Relaxed point defects in YZrO3 (C2)

Each is one defect in a periodic cell, named by the atoms that it adds and removes. Nearby atoms may have rearranged, and its site needn't be the most stable one. Unless it was free, the lattice is the bulk crystal's, which may come from another functional.

One interstitial H atom (HO48Y16Zr16, charge +1), relaxed in r2SCAN:
81
Lattice="0 10.2915 0 7.2802 0 -7.337 -7.3758 0 -7.332" pbc="T T T"
O 0.013 8.703 -13.108
O -0.048 1.45 -12.914
O -0.002 6.011 -12.657
Y -1.867 7.357 -12.616
Zr 1.673 7.376 -12.649
O 1.727 3.638 -11.289
Y -0.074 10.113 -11.299
O 2.002 0.952 -11.247
O -1.886 3.484 -11.144
H 1.747 6.128 -10.878
O 1.733 8.608 -10.896
Zr 3.565 9.954 -10.892
O -2.186 6.094 -10.763
Y -0.164 4.936 -10.742
O -1.873 8.748 -10.722
O -3.5 0.897 -9.368
O -0.174 0.861 -9.375
Zr -1.848 2.207 -9.409
Y 1.678 2.225 -9.409
O 3.785 6.047 -9.39
Y -5.328 2.213 -9.115
Zr 5.149 2.209 -9.087
O -0.124 6.573 -9.122
Zr -2.192 7.38 -9.107
Y 1.973 7.382 -9.072
O 3.429 3.508 -8.963
O -3.922 8.656 -8.963
O -3.447 3.631 -8.948
O -0.157 3.57 -8.941
O 3.863 8.783 -8.945
O 5.142 0.797 -7.425
O -1.949 1.294 -7.357
O 1.817 1.303 -7.35
O 5.602 3.621 -7.398
Y 7.257 5.126 -7.351
O -2.197 5.945 -7.424
O 5.363 6.44 -7.36
O -1.721 8.764 -7.408
Zr -3.451 10.107 -7.359
Y -0.075 10.277 -7.353
O -5.274 0.811 -7.266
O -5.74 3.631 -7.279
Zr -4.028 4.967 -7.349
Zr 3.884 4.964 -7.319
Y -0.086 5.145 -7.342
O 2.044 5.937 -7.27
O -5.523 6.464 -7.334
O 1.583 8.767 -7.298
Zr 3.298 10.12 -7.331
O -4.086 8.703 -5.88
O -3.526 3.508 -5.752
O 0.014 3.564 -5.754
O 3.788 8.65 -5.776
O 3.313 3.629 -5.74
Zr -5.273 2.234 -5.58
Y 5.192 2.199 -5.57
O -0.014 6.606 -5.587
Y -2.156 7.36 -5.58
Zr 2.046 7.374 -5.582
O 0.041 0.848 -5.331
O 3.354 0.893 -5.331
Y -1.817 2.187 -5.297
Zr 1.7 2.214 -5.273
O -3.975 6.029 -5.301
Y -0.014 4.974 -3.974
O 1.754 8.754 -3.986
O 2.033 6.097 -3.933
O -1.882 8.623 -3.798
Zr -3.605 4.752 -3.657
Zr 3.61 4.785 -3.682
Zr 3.619 9.958 -3.678
O 1.752 3.488 -3.551
O -2.111 0.964 -3.416
O -1.855 3.618 -3.405
Y -0.058 10.111 -3.398
Zr -1.801 7.353 -2.085
Y 1.728 7.358 -2.083
O -0.137 6.004 -2.035
O -0.084 1.463 -1.767
O -0.121 8.713 -1.609
Y -0.01 0.01 -0.016

One interstitial H atom (HO48Y16Zr16, charge -1), loosely relaxed in r2SCAN:
81
Lattice="0 10.2915 0 7.2802 0 -7.337 -7.3758 0 -7.332" pbc="T T T"
Y -0.096 5.181 -14.666
O 0.027 8.716 -13.088
O -0.037 1.459 -12.918
O 0.074 6.024 -12.597
Y -1.815 7.361 -12.589
Zr 1.785 7.377 -12.546
O 2.032 0.919 -11.279
O 1.724 3.612 -11.31
Y -0.064 10.12 -11.304
O -1.827 3.482 -11.145
Zr 3.592 9.836 -10.999
H 1.891 6.097 -10.829
O 1.559 8.647 -10.804
Y -0.12 4.908 -10.718
O -2.158 6.088 -10.741
O -1.881 8.764 -10.704
O -0.157 0.857 -9.363
Zr -1.825 2.201 -9.411
Y 1.72 2.197 -9.429
O -3.471 0.864 -9.331
O 3.856 5.931 -9.194
Y -5.309 2.2 -9.111
Zr 5.139 2.213 -9.09
O -0.072 6.567 -9.122
Zr -2.177 7.367 -9.084
Y 2.063 7.37 -9.086
O -3.43 3.607 -9.006
O -0.13 3.552 -8.918
O -3.91 8.632 -8.918
O 3.93 8.782 -8.934
O 3.432 3.44 -8.849
O 5.164 0.792 -7.413
O 5.642 3.632 -7.357
Zr -4.035 4.962 -7.381
O -2.163 5.935 -7.449
O -5.516 6.47 -7.369
O -1.709 8.76 -7.396
O -5.253 0.798 -7.262
O -1.911 1.294 -7.343
O 1.818 1.301 -7.341
O -5.743 3.637 -7.313
Zr 3.939 4.961 -7.277
Y -0.051 5.151 -7.334
O 5.415 6.449 -7.289
O 1.617 8.762 -7.289
Zr -3.406 10.116 -7.341
Zr 3.313 10.13 -7.342
Y -7.367 10.284 -7.338
Y -0.05 10.269 -7.336
O 2.067 5.937 -7.219
O -3.513 3.424 -5.863
O 3.82 8.632 -5.762
O -4.055 8.766 -5.775
O 0.029 3.558 -5.749
O 3.335 3.603 -5.672
Zr -5.238 2.231 -5.573
Y 5.213 2.195 -5.567
O -0.007 6.594 -5.566
Zr 2.081 7.366 -5.578
O -3.978 5.907 -5.466
Y -2.172 7.324 -5.524
O 0.064 0.856 -5.315
O 3.372 0.865 -5.349
Y -1.816 2.186 -5.26
Zr 1.724 2.213 -5.259
Y -0.016 4.959 -3.963
O 1.788 8.769 -3.975
O 2.058 6.095 -3.924
O -1.678 8.671 -3.867
Zr 3.631 4.785 -3.664
Zr 3.64 9.955 -3.674
Zr -3.586 4.915 -3.649
O 1.729 3.491 -3.529
O -2.126 0.937 -3.394
O -1.851 3.621 -3.381
Y -0.033 10.117 -3.374
Zr -1.866 7.365 -2.153
O -0.159 6.018 -2.051
Y 1.717 7.369 -2.078
O -0.06 1.465 -1.757
O -0.094 8.726 -1.598

One interstitial H atom (HO48Y16Zr16, atomic moments summing to 0.7 μB), loosely relaxed in r2SCAN:
81
Lattice="0 10.2915 0 7.2802 0 -7.337 -7.3758 0 -7.332" pbc="T T T"
O 0.035 8.706 -13.096
O -0.034 1.454 -12.911
O 0.054 6.014 -12.615
Y -1.827 7.356 -12.593
Zr 1.733 7.372 -12.601
O 2.036 0.94 -11.27
O 1.73 3.63 -11.303
Y -0.051 10.109 -11.294
O -1.839 3.482 -11.143
Zr 3.595 9.904 -10.99
H 1.89 6.139 -10.833
O 1.645 8.62 -10.843
Y -0.13 4.912 -10.726
O -2.163 6.087 -10.744
O -1.87 8.755 -10.705
O -0.151 0.851 -9.362
Zr -1.825 2.197 -9.41
Y 1.712 2.206 -9.419
O -3.47 0.867 -9.336
O 3.83 5.966 -9.236
Y -5.303 2.198 -9.108
Zr 5.152 2.215 -9.079
O -0.08 6.563 -9.121
Zr -2.177 7.366 -9.088
Y 2.028 7.37 -9.059
O -3.423 3.611 -8.984
O 3.904 8.767 -8.957
O 3.44 3.462 -8.894
O -0.134 3.554 -8.923
O -3.904 8.634 -8.92
O 5.164 0.787 -7.419
O 5.634 3.626 -7.369
Zr -4.027 4.965 -7.367
O -2.164 5.933 -7.442
O -5.52 6.474 -7.354
O -1.705 8.757 -7.389
Y -7.363 -0.001 -7.339
O -5.246 0.799 -7.251
O -1.918 1.294 -7.344
O 1.827 1.298 -7.342
O -5.736 3.635 -7.299
Zr 3.925 4.961 -7.292
Y -0.058 5.139 -7.331
O 5.409 6.445 -7.309
O 1.613 8.761 -7.292
Zr -3.41 10.108 -7.337
Zr 3.316 10.124 -7.338
Y -0.051 10.271 -7.335
O 2.059 5.934 -7.225
O -3.513 3.45 -5.82
O 3.815 8.634 -5.763
O -4.044 8.738 -5.769
O 0.035 3.555 -5.747
O 3.333 3.612 -5.687
Zr -5.246 2.241 -5.575
Y 5.211 2.192 -5.564
O -0.002 6.592 -5.564
Zr 2.078 7.364 -5.571
Y -2.149 7.323 -5.546
O -3.974 5.946 -5.428
O 0.063 0.852 -5.317
O 3.374 0.87 -5.344
Y -1.805 2.191 -5.27
Zr 1.726 2.208 -5.257
Y 0 4.955 -3.961
O 1.786 8.762 -3.973
O 2.059 6.093 -3.92
O -1.747 8.655 -3.835
Zr -3.579 4.85 -3.652
Zr 3.63 4.778 -3.663
Zr 3.641 9.959 -3.676
O 1.745 3.488 -3.529
O -2.122 0.957 -3.399
O -1.836 3.626 -3.379
Y -0.042 10.109 -3.383
Zr -1.836 7.364 -2.105
Y 1.725 7.368 -2.077
O -0.15 6.014 -2.045
O -0.058 1.458 -1.76
O -0.099 8.72 -1.595
Y -0.003 5.156 -0.003

One interstitial H atom (HO48Y16Zr16, charge +1), relaxed in HSE06:
81
Lattice="0 10.2915 0 7.2802 0 -7.337 -7.3758 0 -7.332" pbc="T T T"
O 0.014 8.709 -13.102
O -0.045 1.442 -12.915
O -0.004 6.019 -12.655
Zr 1.671 7.379 -12.651
Y -1.871 7.355 -12.618
O 1.733 3.634 -11.282
Y -0.073 10.116 -11.299
O 2 0.953 -11.241
O -1.891 3.486 -11.141
H 1.745 6.13 -10.87
O 1.747 8.603 -10.898
Zr 3.569 9.963 -10.887
O -2.184 6.095 -10.763
Y -0.167 4.939 -10.739
O -1.884 8.745 -10.73
O -3.501 0.891 -9.359
O -0.171 0.866 -9.373
Zr -1.85 2.203 -9.412
Y 1.678 2.225 -9.407
O 3.781 6.045 -9.389
Y -5.326 2.212 -9.115
Zr 5.147 2.206 -9.086
O -0.126 6.571 -9.12
Zr -2.198 7.377 -9.109
Y 1.976 7.383 -9.07
O 3.435 3.502 -8.96
O -3.917 8.651 -8.965
O -3.447 3.625 -8.944
O -0.159 3.575 -8.946
O 3.861 8.78 -8.944
O 5.14 0.805 -7.425
O -1.949 1.284 -7.358
O 5.601 3.629 -7.399
Y 7.257 5.135 -7.351
O -2.2 5.952 -7.423
O 5.361 6.432 -7.365
O -1.725 8.771 -7.412
Zr -3.451 10.103 -7.357
Y -0.075 10.282 -7.352
O -5.273 0.816 -7.268
O 1.817 1.293 -7.348
O -5.736 3.639 -7.277
Zr -4.031 4.966 -7.347
Zr 3.884 4.961 -7.318
Y -0.086 5.151 -7.344
O 2.047 5.943 -7.273
O -5.524 6.457 -7.332
O 1.586 8.772 -7.301
Zr 3.298 10.118 -7.331
O -4.082 8.691 -5.888
O -3.53 3.504 -5.751
O 3.783 8.644 -5.782
O 0.019 3.57 -5.749
O 3.315 3.623 -5.742
Zr -5.267 2.226 -5.576
Y 5.191 2.2 -5.568
O -0.01 6.601 -5.593
Y -2.16 7.357 -5.581
Zr 2.05 7.37 -5.582
O 0.04 0.858 -5.33
O 3.356 0.888 -5.339
Y -1.818 2.187 -5.3
Zr 1.704 2.21 -5.266
O -3.981 6.028 -5.299
Y -0.009 4.978 -3.977
O 1.762 8.752 -3.983
O 2.032 6.098 -3.935
O -1.891 8.621 -3.799
Zr -3.603 4.754 -3.657
Zr 3.61 4.791 -3.679
Zr 3.62 9.967 -3.677
O 1.761 3.488 -3.551
O -2.108 0.966 -3.415
O -1.866 3.617 -3.412
Y -0.058 10.115 -3.397
Zr -1.804 7.349 -2.092
Y 1.729 7.358 -2.084
O -0.135 6.011 -2.037
O -0.087 1.457 -1.764
O -0.124 8.719 -1.618
Y -0.01 0.016 -0.016

One interstitial H atom (HO48Y16Zr16, atomic moments summing to 0.7 μB), loosely relaxed in HSE06:
81
Lattice="0 10.2915 0 7.2802 0 -7.337 -7.3758 0 -7.332" pbc="T T T"
O 0.018 8.711 -13.103
O -0.058 1.433 -12.919
O 0.017 6.025 -12.638
Y -1.861 7.356 -12.605
Zr 1.69 7.377 -12.646
O 1.992 0.943 -11.253
O 1.645 3.611 -11.328
Y -0.064 10.113 -11.3
O -1.878 3.483 -11.146
H 1.843 6.114 -10.899
O 1.723 8.603 -10.887
Zr 3.57 9.966 -10.905
O -2.187 6.092 -10.758
Y -0.157 4.924 -10.74
O -1.89 8.753 -10.729
O -0.172 0.869 -9.375
Zr -1.851 2.204 -9.416
Y 1.688 2.231 -9.423
O -3.497 0.883 -9.348
O 3.799 6.01 -9.251
Y -5.329 2.206 -9.114
Zr 5.129 2.232 -9.096
O -0.112 6.569 -9.131
Zr -2.2 7.374 -9.107
Y 1.99 7.366 -9.065
O -3.447 3.616 -8.972
O -3.921 8.644 -8.959
O 3.858 8.775 -8.963
O 3.423 3.477 -8.877
O -0.165 3.57 -8.937
O -2.195 5.951 -7.452
O 5.133 0.799 -7.427
O -1.947 1.291 -7.35
O 5.613 3.635 -7.377
Zr -4.05 4.975 -7.372
Y 7.253 5.153 -7.351
O -5.552 6.476 -7.36
O -1.725 8.775 -7.414
O -5.27 0.811 -7.263
O 1.813 1.292 -7.35
O -5.75 3.647 -7.304
Zr 3.899 4.968 -7.308
Y -0.088 5.152 -7.34
O 5.389 6.44 -7.324
O 1.586 8.77 -7.305
Zr -3.443 10.107 -7.348
Zr 3.294 10.12 -7.339
Y -0.075 10.29 -7.35
O 2.034 5.941 -7.245
O -4.072 8.698 -5.86
O -3.541 3.48 -5.826
O 0.029 3.567 -5.757
O 3.785 8.638 -5.789
O 3.311 3.614 -5.712
Zr -5.263 2.246 -5.57
Y 5.189 2.197 -5.573
O -0.018 6.607 -5.587
Y -2.163 7.335 -5.569
Zr 2.051 7.363 -5.583
O -3.998 5.999 -5.425
O 0.036 0.866 -5.327
O 3.352 0.877 -5.346
Y -1.827 2.211 -5.28
Zr 1.705 2.213 -5.259
Y -0.034 4.966 -3.974
O 1.763 8.758 -3.987
O 2.026 6.096 -3.935
O -1.86 8.645 -3.815
Zr -3.591 4.821 -3.68
Zr 3.604 4.789 -3.683
Zr 3.612 9.969 -3.673
O 1.747 3.486 -3.543
O -2.11 0.967 -3.411
Y -0.071 10.119 -3.393
O -1.799 3.613 -3.35
Zr -1.839 7.341 -2.102
Y 1.711 7.366 -2.094
O -0.155 6.02 -2.048
O -0.082 1.454 -1.761
O -0.118 8.729 -1.619
Y -0.013 0.017 -0.02

One interstitial H atom (HO48Y16Zr16, charge -1), loosely relaxed in HSE06:
81
Lattice="0 10.2915 0 7.2802 0 -7.337 -7.3758 0 -7.332" pbc="T T T"
O 0.024 8.721 -13.088
O -0.037 1.452 -12.919
O 0.072 6.027 -12.595
Y -1.814 7.358 -12.589
Zr 1.786 7.373 -12.531
O 2.031 0.919 -11.28
O 1.726 3.601 -11.306
Y -0.06 10.116 -11.305
O -1.833 3.482 -11.142
Zr 3.594 9.841 -10.998
H 1.893 6.093 -10.834
O 1.561 8.65 -10.808
Y -0.123 4.912 -10.718
O -2.157 6.087 -10.739
O -1.893 8.758 -10.71
O -0.152 0.863 -9.366
Zr -1.826 2.195 -9.416
Y 1.725 2.194 -9.428
O -3.473 0.861 -9.324
O 3.857 5.933 -9.181
Y -5.309 2.201 -9.11
Zr 5.135 2.211 -9.09
O -0.077 6.559 -9.119
Zr -2.181 7.361 -9.082
Y 2.062 7.373 -9.097
O -3.429 3.6 -9.006
O -0.131 3.558 -8.926
O -3.905 8.625 -8.918
O 3.932 8.774 -8.931
O 3.436 3.435 -8.835
O 5.162 0.799 -7.411
O 5.641 3.642 -7.353
Zr -4.037 4.959 -7.384
O -2.167 5.942 -7.445
O -5.515 6.466 -7.365
O -1.711 8.769 -7.398
Y -7.368 0 -7.338
O -5.25 0.803 -7.262
O -1.913 1.282 -7.347
O 1.821 1.289 -7.337
O -5.743 3.647 -7.315
Zr 3.941 4.959 -7.272
Y -7.375 5.191 -7.33
Y -0.052 5.159 -7.333
O 5.416 6.441 -7.288
O 1.622 8.767 -7.291
Zr -3.407 10.11 -7.341
Zr 3.315 10.124 -7.34
Y -0.048 10.277 -7.34
O 2.071 5.945 -7.225
O -3.521 3.418 -5.875
O 3.817 8.625 -5.763
O -4.054 8.757 -5.772
O 0.033 3.564 -5.743
O 3.333 3.597 -5.673
Zr -5.239 2.227 -5.572
Y 5.21 2.196 -5.564
O 0.002 6.586 -5.568
Zr 2.087 7.359 -5.578
O -3.978 5.909 -5.476
Y -2.166 7.325 -5.518
O 3.373 0.863 -5.355
O 0.058 0.864 -5.318
Y -1.819 2.188 -5.265
Zr 1.725 2.207 -5.251
Y -0.015 4.96 -3.963
O 1.803 8.764 -3.968
O 2.057 6.094 -3.924
O -1.68 8.675 -3.863
Zr 3.63 4.788 -3.663
Zr 3.642 9.965 -3.675
Zr -3.595 4.943 -3.647
O 1.738 3.488 -3.53
O -2.125 0.94 -3.396
O -1.872 3.622 -3.387
Y -0.036 10.12 -3.377
Zr -1.867 7.364 -2.16
O -0.156 6.025 -2.054
Y 1.72 7.364 -2.076
O -0.064 1.458 -1.757
O -0.087 8.735 -1.604

N in place of one O atom (NO47Y16Zr16, charge +1), relaxed in r2SCAN:
80
Lattice="0 10.2915 0 7.2802 0 -7.337 -7.3758 0 -7.332" pbc="T T T"
O -0.006 8.705 -13.087
O -0.063 1.484 -12.91
O 0.013 5.983 -12.648
Y -1.834 7.316 -12.617
Zr 1.67 7.359 -12.594
O 1.979 0.963 -11.26
O 1.71 3.613 -11.314
Y -0.043 10.122 -11.302
O -1.957 3.452 -11.096
O 1.756 8.642 -10.889
Zr -3.544 9.846 -10.939
Zr -3.741 4.806 -10.765
Y -0.085 4.944 -10.712
O -2.132 6.09 -10.734
O -1.793 8.712 -10.711
O -0.167 0.841 -9.351
N -3.604 0.889 -9.403
Zr -1.885 2.144 -9.403
Y 1.689 2.211 -9.418
O 3.851 6.032 -9.375
Zr 5.147 2.219 -9.105
O -0.089 6.613 -9.092
Zr -2.121 7.333 -9.066
Y 2.037 7.374 -9.113
Y -5.33 2.269 -8.995
O 3.442 3.509 -9.017
O -0.117 3.582 -8.919
O -3.45 3.669 -8.887
O -3.834 8.573 -8.949
O 3.928 8.71 -8.802
O 5.146 0.802 -7.385
O 1.834 1.286 -7.363
O 5.641 3.607 -7.428
Zr 3.912 4.979 -7.409
Y -0.018 5.177 -7.352
O -2.151 5.94 -7.402
O 5.422 6.44 -7.353
O -1.691 8.769 -7.391
Zr -3.422 10.142 -7.418
O -1.918 1.307 -7.333
O -5.72 3.632 -7.252
Zr -4.007 4.989 -7.29
Y 7.274 5.123 -7.336
O 2.093 5.982 -7.255
O -5.494 6.456 -7.327
Zr 3.337 10.068 -7.337
Y -0.046 10.268 -7.317
Y 7.258 10.29 -7.329
O -5.287 0.8 -7.201
O 1.6 8.77 -7.243
O 3.252 3.528 -6.062
O 0.055 3.592 -5.786
O -3.521 3.502 -5.732
O 3.838 8.664 -5.718
O -4 8.774 -5.741
Zr -5.274 2.226 -5.557
Y 5.158 2.207 -5.553
Y -2.115 7.341 -5.571
Zr 2.083 7.384 -5.558
Zr 1.748 2.327 -5.484
O 0.034 6.61 -5.549
O 0.132 0.892 -5.258
Y -1.784 2.217 -5.268
O -3.949 6.042 -5.319
O 3.246 0.93 -5.131
Y -0.011 4.964 -3.948
O 2.079 6.085 -3.873
O 1.785 8.843 -3.893
Zr -3.704 9.946 -3.858
O -1.87 8.618 -3.791
Zr -3.688 4.788 -3.676
O 1.853 3.337 -3.602
O -2.145 0.937 -3.448
O -1.776 3.589 -3.382
Y -0.169 10.01 -3.42
O -0.1 5.99 -2.025
Zr -1.783 7.341 -2.035
Y 1.74 7.371 -2.049
O 0.005 1.341 -1.856
O -0.113 8.692 -1.588

N in place of one O atom (NO47Y16Zr16, atomic moments summing to 0.6 μB), loosely relaxed in r2SCAN:
80
Lattice="0 10.2915 0 7.2802 0 -7.337 -7.3758 0 -7.332" pbc="T T T"
O -0.008 8.704 -13.082
O -0.048 1.46 -12.906
O 0.016 5.989 -12.649
Y -1.839 7.327 -12.611
Zr 1.683 7.366 -12.599
O 2.002 0.947 -11.259
O 1.731 3.606 -11.301
Y -0.049 10.117 -11.293
O -1.895 3.458 -11.131
Zr -3.734 4.78 -10.985
O 1.72 8.629 -10.868
Zr -3.589 9.901 -10.941
Y -0.088 4.943 -10.714
O -2.145 6.075 -10.744
O -1.832 8.715 -10.721
N -3.545 0.891 -9.387
O -0.159 0.854 -9.361
Zr -1.878 2.177 -9.401
Y 1.694 2.21 -9.407
O 3.858 6.023 -9.352
Y -5.32 2.247 -9.056
Zr 5.143 2.222 -9.094
O -0.097 6.592 -9.093
Zr -2.155 7.335 -9.081
Y 2.031 7.346 -9.112
O 3.424 3.496 -8.908
O -0.109 3.582 -8.918
O -3.435 3.668 -8.928
O -3.866 8.587 -8.93
O 3.906 8.759 -8.94
O 5.152 0.789 -7.41
O 5.63 3.606 -7.389
O -2.154 5.937 -7.405
O -1.7 8.773 -7.397
Zr -3.418 10.153 -7.407
O -1.906 1.32 -7.33
O 1.83 1.309 -7.332
O -5.719 3.625 -7.27
Zr -4.006 4.98 -7.343
Zr 3.915 4.959 -7.333
Y 7.279 5.124 -7.335
Y -0.032 5.151 -7.339
O -5.501 6.448 -7.339
O 5.409 6.433 -7.348
O 1.598 8.771 -7.283
Zr 3.319 10.099 -7.342
Y -0.05 10.276 -7.34
Y 7.271 10.287 -7.331
O -5.283 0.8 -7.216
O 2.087 5.952 -7.247
O 0.047 3.566 -5.752
O 3.309 3.614 -5.761
O 3.831 8.616 -5.824
O -3.517 3.505 -5.75
O -4.006 8.774 -5.714
Zr -5.251 2.222 -5.566
Y 5.188 2.18 -5.555
O 0.019 6.612 -5.574
Y -2.122 7.359 -5.576
Zr 2.082 7.39 -5.571
O 0.069 0.855 -5.299
O 3.336 0.87 -5.265
Y -1.808 2.205 -5.261
Zr 1.722 2.237 -5.314
O -3.95 6.037 -5.327
Y -0.014 4.973 -3.957
O 2.058 6.09 -3.927
O 1.797 8.798 -3.948
O -1.808 8.626 -3.805
Zr -3.694 4.815 -3.678
Zr -3.701 9.925 -3.714
O 1.774 3.45 -3.549
O -2.124 0.935 -3.416
O -1.822 3.6 -3.365
Y -0.098 10.069 -3.394
Zr -1.78 7.347 -2.067
Y 1.757 7.351 -2.078
O -0.104 5.995 -2.026
O -0.046 1.404 -1.79
O -0.089 8.701 -1.592

N in place of one O atom (NO47Y16Zr16, charge +3), loosely relaxed in r2SCAN:
80
Lattice="0 10.2915 0 7.2802 0 -7.337 -7.3758 0 -7.332" pbc="T T T"
Y -0.106 5.119 -14.646
O 0.005 8.77 -13.151
O -0.045 1.523 -12.904
Zr 1.569 7.385 -12.776
N 0.105 6.014 -12.589
Y -1.807 7.274 -12.623
O 1.977 0.959 -11.251
Y -0.028 10.115 -11.314
O 1.744 3.684 -11.238
O -1.984 3.44 -11.072
O 1.79 8.496 -10.953
Zr -3.52 9.793 -11.002
Y -0.226 4.852 -10.753
Zr -3.768 4.804 -10.726
O -2.176 6.095 -10.71
O -1.768 8.715 -10.725
O 3.668 6.056 -9.478
O -0.16 0.82 -9.354
O -3.632 0.91 -9.434
Zr -1.839 2.143 -9.394
Y 1.709 2.203 -9.402
O -0.031 6.538 -9.163
Zr 5.174 2.174 -9.092
O 3.509 3.499 -9.09
Zr -2.105 7.346 -9.065
Y -5.339 2.288 -8.988
Y 2.015 7.503 -8.998
O -3.815 8.637 -9.014
O -0.174 3.516 -8.901
O -3.445 3.634 -8.856
O 3.952 8.66 -8.634
O 5.167 0.816 -7.371
O -1.959 1.278 -7.374
O 1.828 1.284 -7.351
O 5.639 3.593 -7.447
Zr 3.877 4.962 -7.437
Y -0.02 5.172 -7.354
O -2.155 5.944 -7.396
O 5.369 6.405 -7.394
O -5.45 6.503 -7.37
O -1.684 8.749 -7.398
Zr -3.432 10.104 -7.375
Zr -4.001 4.99 -7.27
Zr 3.36 10.098 -7.275
Y -0.047 10.262 -7.312
O -5.252 0.832 -7.222
O -5.702 3.641 -7.243
O 2.086 6.003 -7.24
O 1.604 8.786 -7.195
O 3.23 3.508 -6.119
O 0.072 3.587 -5.794
O -3.971 8.808 -5.819
O -3.496 3.519 -5.683
Y 5.163 2.241 -5.569
O 3.837 8.688 -5.6
Zr -5.302 2.272 -5.525
Zr 1.74 2.323 -5.486
O 0.03 6.613 -5.539
Y -2.139 7.309 -5.548
Zr 2.071 7.382 -5.528
O 0.125 0.885 -5.266
Y -1.754 2.194 -5.308
O -4.024 6.061 -5.2
O 3.274 0.943 -5.124
Y 0.033 4.97 -3.948
O 2.083 6.103 -3.852
O 1.76 8.874 -3.878
Zr -3.706 9.936 -3.94
O -1.952 8.598 -3.767
Zr -3.474 4.657 -3.687
O 1.872 3.344 -3.599
O -2.173 0.939 -3.48
O -1.722 3.568 -3.432
Y -0.207 9.99 -3.435
Y 1.718 7.405 -2.065
O -0.114 6.011 -2.025
Zr -1.82 7.317 -2.017
O 0.007 1.349 -1.89
O -0.163 8.697 -1.594
Y -0.014 0.037 -0.021

N in place of one O atom (NO47Y16Zr16, charge +2, atomic moments summing to 0.6 μB), loosely relaxed in r2SCAN:
80
Lattice="0 10.2915 0 7.2802 0 -7.337 -7.3758 0 -7.332" pbc="T T T"
O -0.002 8.774 -13.148
O -0.049 1.519 -12.889
Zr 1.563 7.378 -12.766
N 0.094 6.006 -12.594
Y -1.813 7.269 -12.627
Y -0.033 10.113 -11.315
O 1.979 0.955 -11.238
O 1.73 3.683 -11.225
O -1.996 3.434 -11.058
Zr -3.517 9.798 -10.999
O 1.783 8.51 -10.942
Y -0.237 4.846 -10.756
O -2.183 6.092 -10.722
O -1.775 8.718 -10.734
Zr -3.794 4.81 -10.616
O 3.667 6.059 -9.478
O -3.648 0.917 -9.43
Zr -1.838 2.129 -9.396
Y 1.714 2.201 -9.399
O -0.156 0.808 -9.35
O -0.027 6.516 -9.172
Zr 5.176 2.179 -9.091
O 3.518 3.501 -9.117
Zr -2.123 7.326 -9.058
Y -5.345 2.334 -8.968
Y 2.006 7.493 -9.003
O -3.818 8.649 -9.017
O -0.169 3.503 -8.901
O -3.386 3.595 -8.805
O 3.938 8.673 -8.657
O 5.652 3.603 -7.457
Zr 3.879 4.972 -7.453
O 5.175 0.819 -7.37
O -1.955 1.268 -7.373
O 1.823 1.255 -7.365
Zr -4.028 5.015 -7.356
Y -0.027 5.164 -7.354
O -2.134 5.948 -7.379
O 5.376 6.415 -7.403
O -5.474 6.573 -7.358
O -1.696 8.748 -7.385
Zr -3.437 10.106 -7.373
Y -7.365 5.132 -7.332
O 2.079 5.994 -7.251
Zr 3.363 10.1 -7.28
Y -0.052 10.245 -7.312
O -5.25 0.839 -7.217
O -5.73 3.61 -7.153
O 1.605 8.775 -7.202
O 3.224 3.472 -6.202
O 0.077 3.582 -5.793
O -3.976 8.816 -5.807
Y 5.162 2.252 -5.567
O -3.488 3.52 -5.644
O 3.841 8.69 -5.607
Zr -5.291 2.287 -5.515
Zr 1.746 2.317 -5.502
O 0.033 6.601 -5.538
Y -2.146 7.297 -5.548
Zr 2.085 7.369 -5.53
O 0.127 0.878 -5.274
Y -1.754 2.195 -5.31
O -4.039 6.076 -5.183
O 3.284 0.935 -5.144
Y 0.051 4.97 -3.945
O 1.763 8.877 -3.883
Zr -3.703 9.938 -3.935
O 2.081 6.116 -3.847
O -1.94 8.605 -3.777
Zr -3.466 4.651 -3.71
O 1.917 3.295 -3.641
O -2.163 0.94 -3.477
O -1.699 3.571 -3.429
Y -0.194 9.997 -3.431
Y 1.714 7.402 -2.061
O -0.145 6.044 -2.046
Zr -1.829 7.323 -2.033
O 0.018 1.363 -1.887
O -0.169 8.715 -1.592
Y -0.005 0.045 -0.016
